Relaxed structures from a DFT study of CH3N adsorbed on Si-terminated HfSi(210) (axes b < c < a)

They can include metastable forms and reference structures, such as a clean host or a free molecule. Learned potentials proposed many of the starting structures, and made any amorphous part.

A slab (CH3Hf24NSi24), relaxed in rev-vdW-DF2 with the first 20 atoms held:
53
Lattice="11.48 0 0 -4.7718 9.3161 0 0 0 22.5" pbc="T T F"
Si 0.788 1.233 6
Si 4.815 4.577 6
Si -1.598 5.891 6
Si 2.429 9.235 6
Hf 9.566 1.217 6.156
Hf 3.223 2.393 6.156
Hf 7.18 5.875 6.156
Hf 0.837 7.051 6.156
Hf 6.514 2.595 6.669
Hf 0.172 3.771 6.669
Hf 4.129 7.253 6.669
Hf -2.214 8.428 6.669
Si 4.923 0.411 6.825
Si 8.95 3.754 6.825
Si 2.537 5.069 6.825
Si 6.564 8.412 6.825
Si 2.329 3.303 8.543
Si 7.395 4.618 8.543
Si -0.057 7.961 8.543
Si 5.009 9.276 8.543
Hf 2.298 9.274 8.748
Hf 0.736 1.11 8.77
Hf 4.689 4.628 8.75
Hf -1.647 5.762 8.756
Hf 4.03 1.335 9.239
Hf 9.185 2.479 9.247
Hf 1.639 5.995 9.239
Si 6.45 2.533 9.34
Hf 6.78 7.143 9.273
Si 0.077 3.757 9.352
Si 4.055 7.195 9.366
Si -2.315 8.417 9.357
Hf 2.225 3.336 11.178
Si 4.915 3.268 11.245
Hf 7.322 4.568 11.238
Hf -0.127 8.003 11.18
Hf 4.949 9.222 11.178
Si -2.498 6.758 11.308
Si -0.161 2.09 11.364
Si 2.561 7.987 11.371
Hf 1.617 0.128 11.639
Hf 6.744 1.255 11.61
Hf -0.795 4.761 11.625
Hf 4.39 5.903 11.668
Si 4.008 1.182 12.069
Si 9.019 2.586 12.062
Si 1.616 5.846 12.062
Si 6.678 7.378 12.074
N 6.264 5.784 12.809
C 6.426 5.473 14.241
H 5.989 4.486 14.464
H 7.493 5.446 14.524
H 5.926 6.228 14.873

A slab (CH3Hf24NSi24), relaxed in rev-vdW-DF2 with the first 20 atoms held:
53
Lattice="11.48 0 0 -4.7718 9.3161 0 0 0 22.5" pbc="T T F"
Si 0.788 1.233 6
Si 4.815 4.577 6
Si -1.598 5.891 6
Si 2.429 9.235 6
Hf 9.566 1.217 6.156
Hf 3.223 2.393 6.156
Hf 7.18 5.875 6.156
Hf 0.837 7.051 6.156
Hf 6.514 2.595 6.669
Hf 0.172 3.771 6.669
Hf 4.129 7.253 6.669
Hf -2.214 8.428 6.669
Si 4.923 0.411 6.825
Si 8.95 3.754 6.825
Si 2.537 5.069 6.825
Si 6.564 8.412 6.825
Si 2.329 3.303 8.543
Si 7.395 4.618 8.543
Si -0.057 7.961 8.543
Si 5.009 9.276 8.543
Hf 2.298 9.273 8.745
Hf 0.743 1.11 8.766
Hf 4.681 4.614 8.758
Hf -1.651 5.765 8.755
Hf 1.636 5.994 9.222
Hf 4.049 1.33 9.265
Hf 9.18 2.487 9.252
Si 0.074 3.761 9.348
Hf 6.791 7.143 9.25
Si 4.07 7.178 9.343
Si 6.464 2.536 9.357
Si -2.307 8.414 9.35
Hf 2.22 3.384 11.191
Hf 7.376 4.542 11.189
Si 2.607 7.939 11.232
Hf -0.136 8.07 11.22
Hf 5 9.191 11.185
Si 4.947 3.343 11.29
Si -2.524 6.753 11.344
Si -0.155 2.1 11.36
Hf 1.515 0.062 11.611
Hf 6.732 1.212 11.65
Hf -0.794 4.759 11.624
Hf 4.349 5.895 11.627
Si 3.825 1.256 12.064
Si 9.03 2.558 12.066
Si 1.604 5.881 12.058
Si 6.631 7.19 12.07
N 5.185 0.397 12.871
C 0.341 9.277 14.274
H 1.159 8.571 14.489
H -0.615 8.768 14.492
H 5.203 0.82 14.96

A slab (CH3Hf24NSi24), relaxed in rev-vdW-DF2 with the first 20 atoms held:
53
Lattice="11.48 0 0 -4.7718 9.3161 0 0 0 22.5" pbc="T T F"
Si 0.788 1.233 6
Si 4.815 4.577 6
Si -1.598 5.891 6
Si 2.429 9.235 6
Hf 9.566 1.217 6.156
Hf 3.223 2.393 6.156
Hf 7.18 5.875 6.156
Hf 0.837 7.051 6.156
Hf 6.514 2.595 6.669
Hf 0.172 3.771 6.669
Hf 4.129 7.253 6.669
Hf -2.214 8.428 6.669
Si 4.923 0.411 6.825
Si 8.95 3.754 6.825
Si 2.537 5.069 6.825
Si 6.564 8.412 6.825
Si 2.329 3.303 8.543
Si 7.395 4.618 8.543
Si -0.057 7.961 8.543
Si 5.009 9.276 8.543
Hf 4.683 4.617 8.749
Hf 0.752 1.103 8.76
Hf -1.648 5.764 8.755
Hf 2.3 9.271 8.762
Hf 9.176 2.489 9.246
Hf 1.64 6.005 9.238
Hf 4.024 1.328 9.261
Si 0.08 3.758 9.333
Hf 6.792 7.148 9.253
Si 6.446 2.524 9.359
Si 4.064 7.184 9.354
Si -2.305 8.401 9.357
Hf 7.387 4.542 11.185
Hf -0.142 7.944 11.176
Hf 4.977 9.174 11.184
Si -0.216 2.079 11.253
Hf 2.233 3.284 11.25
Si 4.986 3.338 11.288
Si -2.533 6.724 11.372
Si 2.567 7.965 11.363
Hf 6.793 1.243 11.629
Hf -0.78 4.742 11.613
Hf 4.368 5.893 11.618
Hf 1.617 0.109 11.661
Si 4.158 1.09 12.073
Si 9.041 2.564 12.07
Si 1.625 5.819 12.063
Si 6.654 7.202 12.071
N 2.624 1.76 12.765
H 1.556 0.327 13.989
C 2.083 1.338 14.049
H 1.325 2.043 14.418
H 2.866 1.185 14.808
